Relaxed structures from a DFT study of the etch step (*O)2Si(OH)2 + HCOOH(g) → (*O)Si(OCHO)(OH)2 + *OH (HCOOH breaking the Si-O back bond; once the site has reacted with 1 H2O) on amorphous SiO2 with 4.1 OH per nm²

They can include metastable forms, forms that only their symmetry keeps from distorting, and reference structures, such as a clean host or a free molecule. Many lattices were held, and may come from another functional. Learned potentials proposed many of the starting structures, and made any amorphous part.

A slab (1 C, 16 H, 63 O and 29 Si atoms), relaxed in r2SCAN+rVV10 with the first 34 atoms held:
109
Lattice="12.0481 0 0 -0.1842 12.0409 0 0 0 25" pbc="T T F"
H 6.495 8.504 6
H 1.397 2.37 6.221
H 5.891 4.253 6.189
H 11.44 11.547 6.235
O 0.269 11.591 6.618
O 0.771 2.226 6.933
O 8.161 3.645 7.092
H 10.633 4.226 7.212
Si 6.606 3.958 7.436
Si 6.571 8.685 7.449
Si 0.771 0.764 7.654
O 7.192 10.182 7.744
H 2.94 4.14 7.884
Si 9.444 3.98 8.027
O 5.941 2.668 8.148
O 7.549 7.546 8.092
O 5.076 8.57 8.086
O 2.237 0.405 8.21
O 6.488 5.182 8.481
O 9.145 0.083 8.704
O 11.695 0.874 8.784
O 9.067 5.368 8.81
O 3.884 10.753 8.875
O 9.703 2.679 8.951
Si 7.654 6.183 8.968
Si 7.948 10.878 9.001
Si 3.326 0.06 9.347
Si 10.2 1.178 9.301
Si 4.285 9.267 9.312
O 8.806 9.659 9.647
O 2.968 8.441 9.835
O 6.863 11.426 10.101
O 5.329 9.28 10.562
O 2.308 11.819 10.685
Si 2.953 4.267 9.347
O 2.969 5.864 9.495
Si 5.347 2.516 9.645
O 4.481 1.149 9.66
O 4.324 3.707 10.004
O 1.721 3.558 10.161
O 7.361 6.43 10.547
Si 2.864 7.021 10.589
O 6.594 2.652 10.669
O 10.264 1.045 10.904
Si 9.262 9.509 11.2
O 1.448 6.794 11.346
O 10.803 9.901 11.411
O 4.169 7.033 11.569
Si 1.273 3.246 11.7
O 9.02 8.015 11.738
Si 7.142 11.513 11.711
O 11.708 3.09 11.751
O 9.025 3.144 11.904
Si 4.982 8.412 11.915
Si 10.372 2.212 12.029
Si 7.522 2.509 11.983
Si 7.688 7.122 11.969
O 8.344 10.509 12.071
Si 2.047 0.27 12.151
O 7.804 0.935 12.165
O 2.018 1.898 12.247
O 0.361 11.768 12.316
O 6.436 8.031 12.483
O 1.696 4.52 12.634
Si 11.63 10.412 12.697
O 5.917 11.203 12.727
Si 1.233 6.073 12.788
O 3.994 9.239 12.882
O 0.579 9.205 13.094
O 7.984 6.12 13.201
O 6.727 3.057 13.278
O 2.793 11.611 13.279
O 11.757 6.12 13.364
O 10.454 1.518 13.475
O 2.061 7.052 13.806
O 10.673 10.874 13.927
Si 3.434 10.289 13.979
Si 1.305 8.414 14.319
Si 6.019 11.373 14.367
Si 10.716 0.339 14.55
O 6.28 0.884 14.771
Si 6.622 2.455 14.787
Si 8.216 6.551 14.763
Si 11.318 6.562 14.878
O 9.77 6.963 14.929
O 2.363 9.482 14.914
O 4.639 10.756 14.936
O 7.254 10.528 14.979
H 7.315 8.651 15.112
H 8.056 11.049 15.218
O 0.04 0.802 15.294
O 2.869 4.403 15.333
H 3.849 4.359 15.322
O 7.239 7.699 15.307
O 0.143 7.882 15.324
O 9.428 0.232 15.539
O 8.063 2.559 15.55
H 1.293 3.184 15.564
C 2.388 3.204 15.626
O 5.463 3.271 15.581
H 8.971 1.09 15.697
H 8.361 3.482 15.668
O 7.933 5.235 15.7
H 4.681 2.714 15.843
O 11.644 5.284 15.829
H 0.45 0.222 15.94
O 3.06 2.238 15.933
H 7.081 5.229 16.149
H 11.488 5.378 16.772

A slab (1 C, 16 H, 63 O and 29 Si atoms), relaxed in r2SCAN+rVV10 with the first 34 atoms held:
109
Lattice="12.0481 0 0 -0.1842 12.0409 0 0 0 25" pbc="T T F"
H 6.495 8.504 6
H 1.397 2.37 6.221
H 5.891 4.253 6.189
H 11.44 11.547 6.235
O 0.269 11.591 6.618
O 0.771 2.226 6.933
O 8.161 3.645 7.092
H 10.633 4.226 7.212
Si 6.606 3.958 7.436
Si 6.571 8.685 7.449
Si 0.771 0.764 7.654
O 7.192 10.182 7.744
H 2.94 4.14 7.884
Si 9.444 3.98 8.027
O 5.941 2.668 8.148
O 7.549 7.546 8.092
O 5.076 8.57 8.086
O 2.237 0.405 8.21
O 6.488 5.182 8.481
O 9.145 0.083 8.704
O 11.695 0.874 8.784
O 9.067 5.368 8.81
O 3.884 10.753 8.875
O 9.703 2.679 8.951
Si 7.654 6.183 8.968
Si 7.948 10.878 9.001
Si 3.326 0.06 9.347
Si 10.2 1.178 9.301
Si 4.285 9.267 9.312
O 8.806 9.659 9.647
O 2.968 8.441 9.835
O 6.863 11.426 10.101
O 5.329 9.28 10.562
O 2.308 11.819 10.685
Si 2.965 4.269 9.349
O 2.976 5.868 9.482
Si 5.352 2.512 9.645
O 4.476 1.152 9.657
O 4.337 3.711 10.004
O 1.74 3.574 10.185
O 7.36 6.447 10.543
Si 2.867 7.017 10.583
O 6.607 2.623 10.65
O 10.267 1.029 10.905
Si 9.26 9.529 11.202
O 1.452 6.787 11.341
O 10.807 9.904 11.408
O 4.173 7.023 11.56
O 11.727 3.075 11.749
Si 1.291 3.246 11.72
Si 7.147 11.551 11.71
O 9.002 8.043 11.757
O 9.056 3.142 11.877
Si 4.98 8.403 11.908
Si 10.385 2.207 12.017
Si 7.529 2.562 11.987
Si 7.683 7.128 11.967
O 8.367 10.561 12.064
Si 2.055 0.268 12.153
O 7.756 0.974 12.205
O 2.028 1.891 12.251
O 0.37 11.767 12.337
O 6.428 8.028 12.496
O 1.676 4.522 12.672
Si 11.626 10.413 12.699
O 5.925 11.173 12.717
Si 1.213 6.078 12.783
O 3.975 9.225 12.867
O 0.568 9.204 13.106
O 6.858 3.321 13.226
O 7.987 6.103 13.175
O 11.733 6.157 13.344
O 2.8 11.604 13.286
H 5.897 3.221 13.396
O 10.466 1.531 13.479
O 2.047 7.043 13.814
O 10.652 10.88 13.919
Si 3.418 10.263 13.97
O 4.343 3.218 14.063
Si 1.291 8.404 14.327
Si 6.011 11.309 14.347
Si 10.686 0.339 14.544
Si 8.223 6.486 14.735
O 6.226 0.835 14.75
Si 11.301 6.578 14.877
O 9.754 6.989 14.897
O 2.353 9.47 14.919
O 4.633 10.696 14.936
O 7.236 10.472 14.991
H 7.308 8.536 15.174
H 8.043 10.996 15.2
C 4.249 3.288 15.262
O 0.137 7.878 15.339
O 12.022 0.777 15.367
O 7.225 7.583 15.355
O 9.375 0.226 15.508
H 7.907 3.347 15.638
O 7.987 5.108 15.599
H 8.972 1.075 15.784
H 3.392 3.757 15.765
H 11.278 4.515 15.761
O 11.651 5.386 15.922
H 0.227 0.222 16.108
Si 6.393 1.74 16.07
O 7.821 2.492 16.113
O 5.135 2.835 16.15
H 7.824 5.28 16.533
O 6.349 0.859 17.424
H 5.766 0.098 17.466

A slab (1 C, 16 H, 63 O and 29 Si atoms), relaxed in r2SCAN+rVV10 with the first 34 atoms held:
109
Lattice="12.0481 0 0 -0.1842 12.0409 0 0 0 25" pbc="T T F"
H 6.495 8.504 6
H 1.397 2.37 6.221
H 5.891 4.253 6.189
H 11.44 11.547 6.235
O 0.269 11.591 6.618
O 0.771 2.226 6.933
O 8.161 3.645 7.092
H 10.633 4.226 7.212
Si 6.606 3.958 7.436
Si 6.571 8.685 7.449
Si 0.771 0.764 7.654
O 7.192 10.182 7.744
H 2.94 4.14 7.884
Si 9.444 3.98 8.027
O 5.941 2.668 8.148
O 7.549 7.546 8.092
O 5.076 8.57 8.086
O 2.237 0.405 8.21
O 6.488 5.182 8.481
O 9.145 0.083 8.704
O 11.695 0.874 8.784
O 9.067 5.368 8.81
O 3.884 10.753 8.875
O 9.703 2.679 8.951
Si 7.654 6.183 8.968
Si 7.948 10.878 9.001
Si 3.326 0.06 9.347
Si 10.2 1.178 9.301
Si 4.285 9.267 9.312
O 8.806 9.659 9.647
O 2.968 8.441 9.835
O 6.863 11.426 10.101
O 5.329 9.28 10.562
O 2.308 11.819 10.685
Si 2.964 4.275 9.348
O 2.99 5.872 9.489
Si 5.349 2.513 9.644
O 4.483 1.148 9.659
O 4.331 3.706 10.006
O 1.729 3.585 10.171
O 7.357 6.423 10.548
Si 2.865 7.021 10.59
O 6.609 2.642 10.656
O 10.273 1.047 10.905
Si 9.256 9.502 11.2
O 1.45 6.779 11.341
O 10.801 9.889 11.395
O 4.166 7.038 11.574
O 11.713 3.108 11.75
Si 1.279 3.261 11.706
O 9.013 8.008 11.74
Si 7.14 11.516 11.713
O 9.042 3.143 11.908
Si 4.981 8.415 11.918
Si 10.392 2.213 12.03
Si 7.54 2.508 11.967
Si 7.68 7.117 11.969
Si 2.039 0.272 12.146
O 8.33 10.497 12.072
O 7.822 0.935 12.168
O 2.005 1.899 12.23
O 0.353 11.765 12.312
O 6.434 8.03 12.484
O 1.7 4.524 12.661
Si 11.63 10.399 12.679
O 5.906 11.243 12.73
Si 1.229 6.084 12.797
O 4.005 9.252 12.887
O 0.593 9.208 13.079
O 7.965 6.114 13.206
O 6.741 3.075 13.252
O 2.786 11.616 13.27
O 11.763 6.148 13.379
O 10.498 1.519 13.479
O 2.075 7.062 13.802
O 10.643 10.851 13.892
Si 3.429 10.3 13.977
Si 1.311 8.42 14.315
Si 5.991 11.421 14.37
Si 10.71 0.307 14.531
Si 8.227 6.59 14.746
O 6.211 0.942 14.775
Si 6.627 2.488 14.761
Si 11.317 6.577 14.915
O 9.773 7.01 14.904
O 2.363 9.493 14.911
O 4.622 10.787 14.938
O 7.231 10.593 14.988
H 7.357 8.698 15.121
O 2.886 2.444 15.241
H 0.93 2.806 15.164
H 8.041 11.109 15.215
O 0.034 0.692 15.318
O 7.265 7.745 15.301
O 0.155 7.905 15.323
O 9.412 0.232 15.511
O 8.066 2.561 15.53
H 3.751 2.869 15.464
C 1.883 3.266 15.455
O 5.448 3.316 15.536
H 8.405 3.471 15.608
H 5.579 4.271 15.578
H 8.972 1.098 15.67
O 7.878 5.257 15.657
O 1.978 4.383 15.933
H 0.368 0.079 15.978
O 11.512 5.368 15.953
H 0.387 5.034 16.065
H 7.865 5.45 16.601

A slab (1 C, 16 H, 63 O and 29 Si atoms), relaxed in r2SCAN+rVV10 with the first 34 atoms held:
109
Lattice="12.0481 0 0 -0.1842 12.0409 0 0 0 25" pbc="T T F"
H 6.495 8.504 6
H 1.397 2.37 6.221
H 5.891 4.253 6.189
H 11.44 11.547 6.235
O 0.269 11.591 6.618
O 0.771 2.226 6.933
O 8.161 3.645 7.092
H 10.633 4.226 7.212
Si 6.606 3.958 7.436
Si 6.571 8.685 7.449
Si 0.771 0.764 7.654
O 7.192 10.182 7.744
H 2.94 4.14 7.884
Si 9.444 3.98 8.027
O 5.941 2.668 8.148
O 7.549 7.546 8.092
O 5.076 8.57 8.086
O 2.237 0.405 8.21
O 6.488 5.182 8.481
O 9.145 0.083 8.704
O 11.695 0.874 8.784
O 9.067 5.368 8.81
O 3.884 10.753 8.875
O 9.703 2.679 8.951
Si 7.654 6.183 8.968
Si 7.948 10.878 9.001
Si 3.326 0.06 9.347
Si 10.2 1.178 9.301
Si 4.285 9.267 9.312
O 8.806 9.659 9.647
O 2.968 8.441 9.835
O 6.863 11.426 10.101
O 5.329 9.28 10.562
O 2.308 11.819 10.685
Si 2.974 4.269 9.346
O 2.989 5.866 9.487
Si 5.357 2.508 9.647
O 4.479 1.149 9.661
O 4.341 3.706 10.008
O 1.739 3.568 10.161
O 7.369 6.432 10.55
Si 2.872 7.019 10.584
O 6.619 2.619 10.654
O 10.27 1.05 10.907
Si 9.245 9.503 11.201
O 1.451 6.787 11.331
O 10.786 9.917 11.385
O 4.171 7.03 11.567
O 11.708 3.115 11.725
Si 1.275 3.258 11.692
O 9.025 8.011 11.747
Si 7.125 11.511 11.717
O 9.028 3.131 11.94
Si 4.987 8.407 11.916
Si 10.389 2.221 12.027
Si 7.522 2.492 11.991
Si 7.695 7.11 11.982
Si 2.038 0.269 12.142
O 8.308 10.483 12.076
O 7.827 0.92 12.185
O 1.997 1.898 12.241
O 0.348 11.781 12.324
O 6.437 8.02 12.488
O 1.694 4.521 12.644
Si 11.611 10.417 12.671
O 5.876 11.243 12.715
Si 1.218 6.077 12.772
O 3.99 9.235 12.877
O 0.568 9.219 13.064
O 6.685 3.053 13.247
O 8.007 6.109 13.204
O 11.743 6.131 13.339
O 2.769 11.603 13.274
O 10.565 1.538 13.482
O 2.035 7.053 13.806
O 10.618 10.872 13.881
Si 3.417 10.28 13.971
Si 1.274 8.423 14.298
Si 5.959 11.435 14.36
Si 10.676 0.319 14.529
O 6.133 0.953 14.751
Si 6.548 2.508 14.78
Si 8.224 6.466 14.794
Si 11.38 6.497 14.909
O 2.337 9.48 14.899
O 4.607 10.763 14.931
H 7.44 8.656 15.022
O 7.217 10.624 14.962
O 9.808 6.648 15.056
H 1.623 1.245 15.244
H 8.01 11.148 15.216
O 2.435 1.797 15.336
O 7.377 7.729 15.298
O 0.096 7.908 15.286
O 0.003 0.613 15.405
C 2.053 3.057 15.431
H 0.964 3.216 15.371
O 9.393 0.288 15.513
O 8.012 2.53 15.519
H 4.594 3.562 15.513
H 8.918 1.156 15.629
O 5.566 3.469 15.614
O 2.838 3.97 15.577
H 8.3 3.444 15.718
O 7.781 5.188 15.697
H 6.834 5.015 15.824
O 11.911 5.324 15.9
H 0.797 5.359 16.139
H 0.023 0.151 16.251

A slab (1 C, 16 H, 63 O and 29 Si atoms), relaxed in r2SCAN+rVV10 with the first 34 atoms held:
109
Lattice="12.0481 0 0 -0.1842 12.0409 0 0 0 25" pbc="T T F"
H 6.495 8.504 6
H 1.397 2.37 6.221
H 5.891 4.253 6.189
H 11.44 11.547 6.235
O 0.269 11.591 6.618
O 0.771 2.226 6.933
O 8.161 3.645 7.092
H 10.633 4.226 7.212
Si 6.606 3.958 7.436
Si 6.571 8.685 7.449
Si 0.771 0.764 7.654
O 7.192 10.182 7.744
H 2.94 4.14 7.884
Si 9.444 3.98 8.027
O 5.941 2.668 8.148
O 7.549 7.546 8.092
O 5.076 8.57 8.086
O 2.237 0.405 8.21
O 6.488 5.182 8.481
O 9.145 0.083 8.704
O 11.695 0.874 8.784
O 9.067 5.368 8.81
O 3.884 10.753 8.875
O 9.703 2.679 8.951
Si 7.654 6.183 8.968
Si 7.948 10.878 9.001
Si 3.326 0.06 9.347
Si 10.2 1.178 9.301
Si 4.285 9.267 9.312
O 8.806 9.659 9.647
O 2.968 8.441 9.835
O 6.863 11.426 10.101
O 5.329 9.28 10.562
O 2.308 11.819 10.685
Si 2.962 4.266 9.35
O 2.977 5.863 9.5
Si 5.351 2.512 9.644
O 4.481 1.149 9.661
O 4.334 3.706 10.006
O 1.735 3.554 10.169
O 7.359 6.426 10.548
Si 2.866 7.022 10.592
O 6.613 2.635 10.651
O 10.269 1.04 10.903
Si 9.25 9.501 11.202
O 1.451 6.792 11.349
O 10.793 9.89 11.406
O 4.167 7.039 11.575
Si 1.279 3.247 11.706
O 9.019 8.006 11.738
Si 7.137 11.52 11.714
O 11.715 3.085 11.751
O 9.042 3.141 11.908
Si 4.989 8.412 11.919
Si 10.385 2.203 12.032
Si 7.538 2.506 11.967
Si 7.688 7.112 11.973
Si 2.036 0.265 12.145
O 8.318 10.49 12.076
O 7.829 0.934 12.169
O 2.014 1.893 12.259
O 0.351 11.761 12.303
O 6.442 8.03 12.482
O 1.696 4.518 12.643
Si 11.633 10.395 12.683
O 5.896 11.27 12.732
Si 1.234 6.072 12.791
O 4.023 9.247 12.902
O 0.6 9.202 13.077
O 6.725 3.068 13.243
O 7.979 6.11 13.202
O 2.779 11.602 13.269
O 11.756 6.128 13.359
O 10.479 1.501 13.476
O 2.064 7.046 13.812
O 10.674 10.847 13.916
Si 3.432 10.294 13.982
Si 1.309 8.412 14.315
Si 5.982 11.463 14.371
Si 10.734 0.31 14.54
O 6.152 0.99 14.787
Si 6.672 2.526 14.775
Si 8.218 6.53 14.771
Si 11.312 6.569 14.873
O 9.766 6.973 14.925
O 2.365 9.482 14.915
O 4.611 10.823 14.942
O 7.223 10.645 14.99
H 7.316 8.626 15.083
O 3.168 3.751 15.217
H 8.045 11.141 15.22
O 0.07 0.742 15.281
H 1.389 2.764 15.342
O 7.239 7.685 15.305
O 0.137 7.894 15.313
C 2.483 2.769 15.403
H 4.792 3.672 15.432
O 9.46 0.22 15.546
O 8.153 2.517 15.465
H 8.491 3.421 15.614
H 9.009 1.089 15.679
O 2.939 1.556 15.71
H 3.914 1.555 15.729
O 5.739 3.488 15.669
O 7.986 5.213 15.705
O 11.641 5.292 15.821
H 0.492 0.124 15.883
H 7.064 4.976 15.905
H 11.409 5.357 16.751

A slab (1 C, 16 H, 63 O and 29 Si atoms), relaxed in r2SCAN+rVV10 with the first 34 atoms held:
109
Lattice="12.0481 0 0 -0.1842 12.0409 0 0 0 25" pbc="T T F"
H 6.495 8.504 6
H 1.397 2.37 6.221
H 5.891 4.253 6.189
H 11.44 11.547 6.235
O 0.269 11.591 6.618
O 0.771 2.226 6.933
O 8.161 3.645 7.092
H 10.633 4.226 7.212
Si 6.606 3.958 7.436
Si 6.571 8.685 7.449
Si 0.771 0.764 7.654
O 7.192 10.182 7.744
H 2.94 4.14 7.884
Si 9.444 3.98 8.027
O 5.941 2.668 8.148
O 7.549 7.546 8.092
O 5.076 8.57 8.086
O 2.237 0.405 8.21
O 6.488 5.182 8.481
O 9.145 0.083 8.704
O 11.695 0.874 8.784
O 9.067 5.368 8.81
O 3.884 10.753 8.875
O 9.703 2.679 8.951
Si 7.654 6.183 8.968
Si 7.948 10.878 9.001
Si 3.326 0.06 9.347
Si 10.2 1.178 9.301
Si 4.285 9.267 9.312
O 8.806 9.659 9.647
O 2.968 8.441 9.835
O 6.863 11.426 10.101
O 5.329 9.28 10.562
O 2.308 11.819 10.685
Si 2.959 4.263 9.347
O 2.974 5.861 9.486
Si 5.351 2.513 9.646
O 4.481 1.149 9.66
O 4.331 3.707 10.006
O 1.73 3.555 10.167
O 7.364 6.435 10.547
Si 2.868 7.018 10.579
O 6.603 2.644 10.666
O 10.261 1.045 10.906
Si 9.254 9.508 11.2
O 1.443 6.8 11.321
O 10.796 9.907 11.392
O 4.169 7.024 11.561
O 11.71 3.09 11.746
Si 1.276 3.244 11.704
O 9.017 8.018 11.748
Si 7.131 11.508 11.714
O 9.026 3.133 11.921
Si 4.98 8.404 11.912
Si 10.379 2.209 12.033
Si 7.521 2.502 11.989
Si 7.689 7.118 11.976
Si 2.04 0.265 12.149
O 8.335 10.505 12.073
O 7.793 0.927 12.182
O 2.017 1.895 12.254
O 0.351 11.774 12.309
O 6.429 8.02 12.49
O 1.693 4.527 12.634
Si 11.622 10.412 12.678
O 5.896 11.19 12.715
Si 1.199 6.077 12.751
O 3.973 9.221 12.872
O 0.58 9.208 13.061
O 7.996 6.109 13.194
O 6.714 3.06 13.272
O 11.721 6.14 13.304
O 2.774 11.597 13.282
O 10.49 1.518 13.482
O 2.024 7.028 13.806
O 10.655 10.861 13.908
Si 3.408 10.263 13.974
Si 1.264 8.403 14.3
Si 5.982 11.365 14.357
Si 10.702 0.32 14.545
O 6.188 0.884 14.743
Si 6.552 2.449 14.77
Si 8.202 6.469 14.78
Si 11.35 6.474 14.88
O 2.332 9.457 14.905
O 4.615 10.723 14.928
O 9.779 6.667 15.047
O 7.233 10.551 14.971
H 7.404 8.644 15.063
H 8.03 11.083 15.206
O 0.026 0.711 15.34
H 3.38 4.093 15.333
O 7.329 7.705 15.303
O 0.079 7.877 15.274
O 9.398 0.237 15.512
O 5.362 3.294 15.495
O 7.966 2.516 15.589
O 2.444 3.974 15.596
H 8.934 1.094 15.668
O 7.733 5.176 15.666
H 8.249 3.436 15.755
H 0.711 5.01 15.787
O 11.827 5.261 15.839
H 6.805 5.156 15.93
H 0.364 0.063 15.965
H 4.745 2.739 16.026
C 2.304 2.822 16.259
H 1.249 2.637 16.495
O 3.21 2.081 16.558

A slab (1 C, 16 H, 63 O and 29 Si atoms), relaxed in r2SCAN+rVV10 with the first 34 atoms held:
109
Lattice="12.0481 0 0 -0.1842 12.0409 0 0 0 25" pbc="T T F"
H 6.495 8.504 6
H 1.397 2.37 6.221
H 5.891 4.253 6.189
H 11.44 11.547 6.235
O 0.269 11.591 6.618
O 0.771 2.226 6.933
O 8.161 3.645 7.092
H 10.633 4.226 7.212
Si 6.606 3.958 7.436
Si 6.571 8.685 7.449
Si 0.771 0.764 7.654
O 7.192 10.182 7.744
H 2.94 4.14 7.884
Si 9.444 3.98 8.027
O 5.941 2.668 8.148
O 7.549 7.546 8.092
O 5.076 8.57 8.086
O 2.237 0.405 8.21
O 6.488 5.182 8.481
O 9.145 0.083 8.704
O 11.695 0.874 8.784
O 9.067 5.368 8.81
O 3.884 10.753 8.875
O 9.703 2.679 8.951
Si 7.654 6.183 8.968
Si 7.948 10.878 9.001
Si 3.326 0.06 9.347
Si 10.2 1.178 9.301
Si 4.285 9.267 9.312
O 8.806 9.659 9.647
O 2.968 8.441 9.835
O 6.863 11.426 10.101
O 5.329 9.28 10.562
O 2.308 11.819 10.685
Si 2.943 4.264 9.352
O 2.976 5.863 9.492
Si 5.344 2.514 9.635
O 4.484 1.144 9.66
O 4.308 3.691 10.013
O 1.698 3.582 10.175
O 7.364 6.456 10.534
O 6.639 2.657 10.582
Si 2.87 7.02 10.585
O 10.235 1.049 10.907
Si 9.283 9.54 11.196
O 1.459 6.792 11.348
O 10.838 9.878 11.403
O 4.17 7.036 11.566
Si 1.248 3.251 11.712
Si 7.156 11.549 11.715
O 11.685 3.079 11.784
O 8.998 8.066 11.769
Si 4.999 8.399 11.917
Si 7.47 2.57 11.965
O 9.002 3.14 11.952
Si 7.706 7.112 11.961
O 8.424 10.611 12.05
Si 10.344 2.196 12.057
Si 2.052 0.267 12.15
O 7.681 0.994 12.201
O 2 1.895 12.229
O 0.373 11.76 12.335
O 6.434 7.969 12.514
O 1.683 4.519 12.659
Si 11.633 10.405 12.706
Si 1.252 6.086 12.795
O 6.013 11.111 12.784
O 4.042 9.245 12.904
O 6.578 3.272 13.089
O 8.084 6.027 13.091
O 0.59 9.209 13.123
O 2.822 11.624 13.275
O 11.779 6.163 13.375
O 10.423 1.474 13.489
O 2.089 7.058 13.813
O 10.638 10.87 13.903
Si 3.474 10.31 13.983
O 4.291 2.631 14.195
Si 1.344 8.425 14.334
Si 5.644 3.573 14.372
Si 6.186 11.05 14.422
O 5.242 5.115 14.452
Si 10.757 0.328 14.59
H 2.524 1.826 14.735
Si 8.393 6.205 14.676
H 8.09 9.954 14.842
C 3.143 2.716 14.908
H 5.757 5.802 14.908
Si 11.321 6.616 14.884
O 9.769 7.047 14.871
O 2.408 9.495 14.915
O 7.138 9.792 14.858
O 4.681 10.787 14.95
O 7.052 0.315 15.085
O 0.171 0.697 15.217
H 6.998 7.891 15.218
H 6.655 1.194 15.272
O 8.546 4.728 15.355
O 7.15 6.947 15.411
O 0.195 7.883 15.355
H 8.717 0.344 15.57
O 2.831 3.625 15.625
O 6.388 2.919 15.678
H 9.427 4.552 15.719
O 9.673 0.303 15.775
H 7.228 3.372 15.871
O 11.401 5.349 15.905
H 0.188 4.88 16.019
H 0.293 0.5 16.149

A slab (1 C, 16 H, 63 O and 29 Si atoms), relaxed in r2SCAN+rVV10 with the first 34 atoms held:
109
Lattice="12.0481 0 0 -0.1842 12.0409 0 0 0 25" pbc="T T F"
H 6.495 8.504 6
H 1.397 2.37 6.221
H 5.891 4.253 6.189
H 11.44 11.547 6.235
O 0.269 11.591 6.618
O 0.771 2.226 6.933
O 8.161 3.645 7.092
H 10.633 4.226 7.212
Si 6.606 3.958 7.436
Si 6.571 8.685 7.449
Si 0.771 0.764 7.654
O 7.192 10.182 7.744
H 2.94 4.14 7.884
Si 9.444 3.98 8.027
O 5.941 2.668 8.148
O 7.549 7.546 8.092
O 5.076 8.57 8.086
O 2.237 0.405 8.21
O 6.488 5.182 8.481
O 9.145 0.083 8.704
O 11.695 0.874 8.784
O 9.067 5.368 8.81
O 3.884 10.753 8.875
O 9.703 2.679 8.951
Si 7.654 6.183 8.968
Si 7.948 10.878 9.001
Si 3.326 0.06 9.347
Si 10.2 1.178 9.301
Si 4.285 9.267 9.312
O 8.806 9.659 9.647
O 2.968 8.441 9.835
O 6.863 11.426 10.101
O 5.329 9.28 10.562
O 2.308 11.819 10.685
Si 2.93 4.269 9.352
O 2.953 5.868 9.494
Si 5.338 2.524 9.64
O 4.483 1.148 9.661
O 4.298 3.699 10.005
O 1.689 3.59 10.183
O 7.353 6.471 10.525
O 6.605 2.691 10.628
Si 2.859 7.023 10.59
O 10.232 1.044 10.906
Si 9.295 9.543 11.191
O 1.452 6.795 11.366
O 10.855 9.86 11.388
O 4.162 7.033 11.566
Si 1.24 3.254 11.719
Si 7.163 11.534 11.715
O 11.677 3.077 11.79
O 8.988 8.078 11.771
Si 4.99 8.4 11.914
Si 7.465 2.564 11.992
O 8.998 3.119 11.955
Si 7.697 7.124 11.952
O 8.463 10.637 12.039
Si 10.343 2.184 12.063
Si 2.054 0.269 12.15
O 7.633 0.984 12.211
O 1.989 1.895 12.227
O 0.379 11.754 12.321
O 6.421 7.966 12.513
O 1.664 4.519 12.678
Si 11.651 10.393 12.689
Si 1.234 6.087 12.81
O 6.044 11.028 12.779
O 4.019 9.243 12.891
O 8.07 6.017 13.053
O 0.625 9.205 13.088
O 6.633 3.249 13.181
O 2.837 11.639 13.278
O 11.767 6.165 13.402
O 10.427 1.444 13.485
O 2.078 7.05 13.838
O 10.669 10.846 13.9
O 4.183 2.771 14.028
Si 3.48 10.314 13.979
Si 1.345 8.438 14.327
Si 5.663 3.46 14.437
Si 6.229 10.94 14.414
Si 10.809 0.309 14.582
H 2.343 2.141 14.58
Si 8.405 6.141 14.634
O 5.293 4.969 14.782
O 7.123 9.638 14.846
Si 11.305 6.646 14.903
O 9.745 7.037 14.857
O 2.408 9.506 14.914
H 8.075 9.794 14.9
O 4.706 10.761 14.937
C 3.306 2.464 14.99
O 7.165 0.162 15.075
O 0.248 0.693 15.142
H 5.903 5.661 15.107
H 6.767 1.055 15.247
O 8.559 4.623 15.163
H 6.983 7.787 15.236
O 0.172 7.934 15.339
O 7.164 6.846 15.421
H 8.815 0.265 15.613
O 6.261 2.551 15.67
O 9.774 0.286 15.809
H 9.173 4.44 15.88
O 11.422 5.441 15.988
H 0.425 0.484 16.063
O 3.538 2.521 16.177
H 0.235 5.18 16.321
H 5.578 2.464 16.357
